Relaxed structures from a DFT study of interstitial H near the interface of SiO2 on Si(001) (model 2)

They can include metastable forms and reference structures, such as a clean host or a free molecule. Learned potentials proposed many of the starting structures, and made any amorphous part.

A periodic cell (H13O168Si334, charge -1), relaxed in HSE06:
515
Lattice="12.1738 12.1738 0 -12.1738 12.1738 0 0.0833 -0.0539 29.9199" pbc="T T T"
H -0.08 8.151 0.077
H -0.098 20.317 0.066
Si -3.127 6.936 0.236
Si -3.185 19.167 0.285
Si 7.007 10.714 0.441
Si -5.141 10.745 0.556
Si 4.097 5.246 0.691
O -4.337 7.925 0.688
Si 4.107 17.421 0.689
O 7.822 7.97 0.806
Si -11.268 12.56 0.839
Si 0.943 12.57 0.839
O -3.585 5.569 0.963
O -3.595 17.745 0.951
Si -2.124 3.007 1.116
O 3.851 6.785 1.098
Si -1.031 7.741 1.122
H 3.544 13.405 1.143
Si -2.123 15.195 1.119
O 3.88 18.967 1.099
Si -1.049 19.922 1.118
Si 0.011 4.098 1.246
O -10.141 11.422 1.176
O 2.037 11.406 1.174
H -8.645 13.385 1.165
Si 4.952 13.882 1.244
Si 0.017 16.272 1.244
Si -1.259 11.638 1.286
Si 10.882 11.614 1.278
Si -7.263 13.925 1.251
O 2.984 9.084 1.928
O 2.99 21.272 1.912
Si -4.866 8.839 1.961
Si 7.266 8.985 2.074
Si 6.165 12.116 2.212
Si -6.017 12.222 2.232
Si 1.12 2.326 2.307
Si -3.445 4.583 2.263
Si 1.136 14.504 2.306
Si -3.449 16.776 2.256
Si -7.437 15.927 2.389
Si 4.751 15.901 2.358
Si 3.537 19.823 2.442
Si -0.13 6.063 2.497
Si 3.552 7.64 2.456
Si -1.186 9.647 2.489
Si -9.661 10.561 2.478
Si 2.514 10.551 2.484
Si -2.248 13.325 2.5
Si 9.912 13.31 2.495
Si -0.132 18.243 2.484
Si -1.174 21.811 2.503
H 6.793 10.228 3.056
Si -6.588 7.999 3.528
Si 5.599 7.984 3.537
Si 6.731 16.428 3.549
Si -3.148 9.182 3.637
Si -7.815 11.492 3.626
Si 4.355 11.481 3.624
Si 7.919 12.798 3.635
Si -5.439 16.439 3.558
Si 2.949 2.996 3.687
Si 1.79 6.672 3.727
Si 9.052 9.146 3.661
Si -4.237 12.829 3.654
Si 2.969 15.167 3.678
Si 1.787 18.846 3.72
Si -1.908 5.451 3.846
Si 0.633 10.206 3.846
Si -1.899 17.623 3.844
Si 0.642 22.39 3.848
Si -0.536 1.803 3.883
Si -0.518 13.977 3.887
Si -6.044 6.113 4.903
Si 6.113 6.112 4.913
Si -7.234 9.712 5.031
Si 4.931 9.69 5.022
Si -3.682 10.988 5.032
Si 8.508 10.965 5.018
Si -8.496 13.334 4.982
Si 3.677 13.323 4.973
Si -4.865 14.644 5.003
Si 7.31 14.624 4.986
Si 2.394 16.999 5.048
Si 2.386 4.827 5.062
Si -2.54 7.346 5.06
Si 0.05 12.095 5.138
Si -2.508 19.509 5.075
Si 0.043 24.273 5.142
Si -1.207 3.642 5.171
Si 1.22 8.421 5.192
Si -1.198 15.817 5.167
Si 1.222 20.596 5.187
Si 4.287 5.464 6.322
Si 5.487 13.989 6.347
Si 4.29 17.642 6.31
Si -4.323 6.694 6.413
Si -0.678 7.88 6.445
Si -9.068 9.086 6.413
Si 3.103 9.094 6.418
Si 6.705 10.348 6.392
Si -5.47 10.355 6.416
Si -1.836 11.533 6.411
Si 10.329 11.533 6.415
Si -10.281 12.731 6.42
Si 1.897 12.73 6.421
Si -6.688 13.998 6.358
Si -3.06 15.2 6.434
Si 9.104 15.192 6.429
Si -4.317 18.865 6.406
Si 0.613 4.26 6.494
Si 0.623 16.436 6.49
Si -0.663 20.046 6.461
Si 3.675 7.264 7.748
Si -6.08 12.181 7.744
Si 6.098 12.17 7.73
Si -7.296 15.823 7.726
Si 4.884 15.82 7.711
Si 3.683 19.434 7.747
Si 1.251 2.389 7.775
Si -3.675 4.86 7.764
Si -0.034 6.08 7.822
Si -4.897 8.522 7.773
Si 7.277 8.523 7.762
Si -1.238 9.722 7.788
Si -9.692 10.914 7.776
Si 2.478 10.914 7.781
Si -2.435 13.36 7.765
Si 9.742 13.36 7.768
Si 1.252 14.563 7.771
Si -3.673 17.041 7.767
Si -0.019 18.25 7.831
Si -1.234 21.897 7.788
Si -0.589 1.772 9.12
Si 3.066 3.027 9.12
Si 1.832 6.707 9.121
Si -6.71 7.908 9.133
Si 5.465 7.909 9.127
Si -3.068 9.113 9.126
Si 9.105 9.111 9.121
Si 0.619 10.329 9.118
Si -7.884 11.566 9.121
Si 4.295 11.565 9.116
Si 7.919 12.748 9.105
Si -4.253 12.751 9.111
Si -0.588 13.945 9.116
Si 3.071 15.202 9.112
Si -5.485 16.415 9.126
Si 6.686 16.413 9.122
Si 1.842 18.878 9.128
Si 0.622 22.499 9.116
Si -1.858 5.451 9.154
Si -1.853 17.626 9.155
Si -1.228 3.592 10.46
Si 2.441 4.868 10.453
Si -6.073 6.09 10.471
Si 6.1 6.093 10.47
Si -2.448 7.309 10.486
Si 1.226 8.53 10.503
Si 4.871 9.75 10.482
Si -7.305 9.75 10.486
Si -3.648 10.94 10.488
Si 8.526 10.938 10.483
Si 0.018 12.128 10.509
Si -8.508 13.369 10.492
Si 3.67 13.369 10.487
Si -4.886 14.556 10.463
Si 7.288 14.553 10.458
Si -1.229 15.764 10.459
Si 2.449 17.037 10.455
Si -2.447 19.484 10.484
Si 1.23 20.702 10.504
Si 0.022 24.3 10.507
Si 0.601 4.245 11.781
Si 4.275 5.477 11.807
Si -4.263 6.723 11.845
Si -0.629 7.934 11.846
Si -5.48 10.364 11.834
Si 6.695 10.363 11.832
Si -3.056 15.126 11.805
Si 9.117 15.124 11.802
Si 0.603 16.417 11.778
Si 4.278 17.648 11.812
Si -4.262 18.897 11.844
Si -0.628 20.107 11.845
Si -9.128 9.182 11.862
Si 3.045 9.184 11.857
Si -1.812 11.497 11.865
Si 10.363 11.494 11.862
Si -10.316 12.732 11.87
Si 1.86 12.734 11.866
Si -6.689 13.958 11.861
Si 5.486 13.957 11.86
Si 1.247 2.437 13.127
Si -3.67 4.815 13.075
Si -0.05 6.065 13.119
Si 3.69 7.332 13.127
Si 1.247 14.609 13.126
Si -3.672 16.99 13.077
Si -0.05 18.237 13.115
Si 3.69 19.504 13.129
Si -4.823 8.597 13.205
Si 7.352 8.597 13.204
Si -2.465 13.302 13.2
Si 9.711 13.301 13.197
Si -7.27 15.827 13.162
Si 4.908 15.824 13.164
Si -1.192 9.717 13.313
Si -9.743 10.939 13.341
Si 2.431 10.94 13.338
Si -6.143 12.12 13.255
Si 6.033 12.118 13.254
Si -1.191 21.89 13.312
Si -0.577 1.789 14.433
Si -1.902 5.415 14.447
Si 1.802 6.737 14.36
Si -0.578 13.963 14.433
Si -1.901 17.589 14.447
Si 1.801 18.908 14.359
Si 3.081 3.035 14.479
Si -6.655 7.957 14.495
Si 5.519 7.957 14.494
Si 3.082 15.206 14.479
Si -5.43 16.433 14.511
Si 6.747 16.432 14.511
Si -4.306 12.685 14.584
Si 7.872 12.683 14.582
Si -3.04 9.162 14.685
Si 9.135 9.161 14.685
Si -7.908 11.495 14.741
Si 4.266 11.495 14.739
Si 0.601 10.344 14.755
Si 0.601 22.515 14.756
Si 2.545 4.98 15.665
Si 2.544 17.151 15.663
Si -1.202 3.591 15.761
Si -5.814 6.199 15.787
Si -2.772 7.106 15.841
Si -4.778 14.608 15.835
Si 7.402 14.608 15.833
Si -1.205 15.764 15.762
Si -5.815 18.373 15.788
Si -2.771 19.28 15.841
Si -8.512 13.458 15.942
Si 3.662 13.456 15.943
Si -0.022 0.144 15.999
Si 1.161 8.343 15.955
Si -0.025 12.319 15.999
Si 1.159 20.514 15.954
Si -7.314 9.562 16.102
Si 4.861 9.562 16.101
Si -3.689 10.979 16.137
Si 8.49 10.978 16.139
O -4.303 6.65 16.408
O -4.302 18.824 16.407
Si 0.612 4.484 16.922
Si 0.612 16.654 16.922
Si 4.229 6.031 16.993
Si 4.229 18.203 16.99
Si -0.691 7.282 17.098
Si -0.691 19.453 17.1
Si -2.077 12.446 17.218
Si 10.105 12.443 17.224
Si -6.616 14.161 17.177
Si 5.562 14.161 17.171
Si -2.831 14.771 17.168
Si 9.35 14.767 17.166
Si 3.212 8.212 17.268
Si -10.384 13.101 17.326
Si 1.787 13.099 17.326
Si 3.21 20.383 17.266
Si -5.428 9.962 17.529
Si 6.748 9.961 17.526
O -0.059 5.849 17.563
O -0.058 18.019 17.562
O -6.858 15.512 18.049
O 5.32 15.512 18.042
H -10.015 11.978 18.223
H 2.154 11.971 18.216
O -6.173 13.022 18.238
O 6.014 13.024 18.23
Si 1.465 3.018 18.492
O -0.846 8.071 18.5
Si 1.465 15.19 18.493
O -0.844 20.235 18.507
O -3.047 3.355 18.627
O -3.062 15.533 18.629
Si 4.276 4.411 18.669
Si 4.278 16.581 18.663
O 2.996 8.493 18.878
O 2.994 20.663 18.876
O 2.898 3.62 19.003
Si -6.159 11.611 19.006
Si 6.016 11.613 18.998
O 2.902 15.787 18.997
O 9.941 10.159 19.149
O -2.25 10.16 19.151
Si -4.888 8.404 19.339
Si 7.287 8.407 19.341
O -3.338 7.857 19.414
Si -1.691 11.659 19.375
Si 10.497 11.657 19.383
O -3.336 20.035 19.418
O -5.914 7.138 19.489
O 6.262 7.14 19.494
Si -1.923 8.639 19.532
Si -1.918 20.811 19.536
O -7.641 11.364 19.617
O 4.524 11.375 19.592
O 0.497 2.959 19.789
O -0.124 11.71 19.829
O 0.503 15.148 19.796
O -0.111 23.881 19.847
O 4.884 4.949 20.066
O 4.884 17.118 20.061
O -5.116 11.708 20.245
O 7.053 11.706 20.242
Si -3.269 15.382 20.232
Si 8.911 15.377 20.228
Si 2.945 8.319 20.488
O -4.28 14.16 20.513
O 7.901 14.154 20.503
Si 2.94 20.484 20.485
Si 5.391 6.367 20.64
H -5.105 9.224 20.552
H 7.069 9.229 20.553
O -2.538 12.24 20.628
O 9.638 12.232 20.63
Si 5.389 18.537 20.634
O -9.839 12.199 20.787
O 2.313 12.192 20.763
O -1.845 2.879 20.924
O 1.452 7.905 20.947
Si 3.644 11.275 20.938
O -1.848 15.053 20.914
O 1.448 20.058 20.94
O -3.911 4.494 20.966
O 4.082 7.266 20.988
O -1.188 8.649 20.958
Si -8.521 11.261 20.962
Si -4.058 12.642 21.015
Si 8.116 12.637 21.012
O -3.908 16.672 20.982
O 4.08 19.435 20.984
O -1.185 20.822 20.963
Si 0.742 12.114 21.147
Si -0.265 2.766 21.188
O -8.94 9.726 21.183
O 3.249 9.737 21.181
Si -11.414 12.115 21.163
Si -0.27 14.943 21.188
Si 0.031 7.911 21.722
O 0.182 13.5 21.748
Si 0.032 20.076 21.723
O 0.19 1.327 21.757
O -0.45 6.378 21.822
O -0.463 18.548 21.831
O -5.85 5.989 21.91
O -5.848 18.168 21.917
O -7.632 11.696 22.228
O 4.525 11.751 22.191
O 0.112 3.859 22.295
O 0.622 10.987 22.267
O 0.093 16.027 22.309
Si -4.814 16.97 22.308
Si 7.357 16.963 22.293
O 0.655 23.163 22.285
H -4.234 12.505 22.462
H 7.937 12.504 22.458
O 6.604 15.596 22.745
O -5.572 15.604 22.756
Si -0.164 5.289 22.965
Si -0.176 17.461 22.976
O 0.114 8.648 23.17
O 0.132 20.816 23.168
Si 0.041 10.225 23.548
O -3.912 5.232 23.566
O -3.914 17.41 23.587
Si 0.065 22.39 23.555
O 1.152 5.777 23.736
Si 4.606 12.191 23.735
O -7.176 13.736 23.718
O 4.987 13.752 23.731
O 1.148 17.946 23.735
O -1.468 10.759 23.796
O 10.732 10.757 23.786
Si -7.561 12.176 23.762
O -1.359 5.307 24.033
Si -6.056 14.82 24.089
Si 6.121 14.826 24.087
O -1.363 17.487 24.052
O -9.007 11.931 24.439
O 3.166 11.934 24.421
O 5.735 11.373 24.524
Si -2.753 4.796 24.618
O -6.447 11.389 24.608
O -2.628 3.183 24.721
O 8.223 10.617 24.726
Si -2.758 16.993 24.652
O 0.971 10.529 24.838
O -3.959 10.646 24.798
O -4.839 14.047 24.838
O 7.332 14.047 24.839
O -2.635 15.381 24.781
O 6.332 8.863 24.918
O 0.99 22.677 24.854
O 3.233 5.237 25.035
O 5.619 6.335 24.955
O -5.834 8.879 24.971
Si -2.442 11.112 25.039
Si 9.73 11.094 25.011
O 3.235 17.405 25.023
O 5.606 18.537 24.961
O -6.719 15.904 25.07
O 5.477 15.928 25.061
Si 1.649 5.406 25.212
O -2.512 12.729 25.23
O 9.649 12.71 25.209
Si 1.652 17.578 25.209
Si 6.735 10.382 25.288
Si -5.442 10.394 25.362
Si 8.84 14.096 25.441
Si 4.741 5.094 25.506
Si -9.778 10.995 25.498
Si 2.387 10.999 25.475
Si -3.342 14.103 25.465
Si 4.743 17.279 25.5
O 0.982 3.979 25.633
O 0.982 16.155 25.638
Si -6.128 7.603 25.896
Si 6.041 7.601 25.865
O -8.859 9.727 25.899
O 3.289 9.715 25.854
O -2.995 5.461 26.077
O -2.99 17.676 26.104
O 1.262 6.62 26.212
O -1.849 10.203 26.233
O 1.276 18.798 26.206
O -1.863 22.36 26.21
O -9.268 14.638 26.604
O 2.915 14.642 26.578
O -4.807 7.239 26.748
O 7.353 7.264 26.737
Si 1.372 2.92 26.802
Si 1.384 15.091 26.799
O 0.448 1.568 26.85
O -7.327 7.915 26.93
O 4.826 7.909 26.88
O 6.657 10.573 26.903
O -10.03 11.776 26.883
O 2.141 11.767 26.869
O 0.456 13.74 26.856
O -5.518 10.555 26.987
O -3.414 14.388 27.049
O 8.809 14.414 27.018
O 4.737 5.148 27.119
O 4.739 17.336 27.112
H -8.559 14.836 27.22
H 3.625 14.8 27.206
Si -3.909 6.015 27.294
Si -8.447 9.004 27.296
Si 3.724 9.012 27.255
Si -3.918 18.234 27.317
O -0.156 8.511 27.509
O -0.159 20.682 27.493
Si 1.092 7.44 27.599
Si -1.041 9.884 27.585
Si 1.085 19.611 27.595
Si -1.052 22.053 27.565
Si -11.276 12.407 27.686
Si 0.911 12.406 27.689
O -4.879 17.002 27.778
O 7.293 16.977 27.772
O -0.162 23.378 27.835
O 2.425 8.313 27.913
O -0.157 11.212 27.867
O 2.42 20.476 27.929
O -6.741 15.091 28.109
O 5.401 15.099 28.105
O 1.124 3.713 28.17
O 5.477 12.49 28.21
O 1.151 15.875 28.174
Si -6.407 16.684 28.171
Si 5.758 16.682 28.165
O -7.753 10.047 28.334
O 4.429 10.07 28.26
Si 5.842 10.896 28.297
O -6.683 12.466 28.294
Si -6.345 10.869 28.375
O -3.042 6.574 28.547
O -2.883 12.332 28.534
O 9.345 12.361 28.507
Si 8.886 13.908 28.537
Si -3.304 13.893 28.567
O -3.093 18.816 28.582
O 0.916 18.46 28.738
O -2.173 21.976 28.744
O 0.933 6.296 28.75
O -2.166 9.797 28.768
Si 5.849 13.836 29.039
Si -6.32 13.844 29.069
O -10.916 12.893 29.189
O 1.287 12.895 29.187
Si 1.301 4.803 29.327
O -4.727 13.978 29.318
O 7.447 13.981 29.251
Si 1.302 16.976 29.324
O -2.328 2.682 29.425
O -2.316 14.828 29.431
Si -2.774 11.093 29.609
Si 9.365 11.099 29.569
O -6.705 17.3 29.621
O 5.473 17.316 29.611
O 2.865 4.72 29.787
O 2.864 16.92 29.792
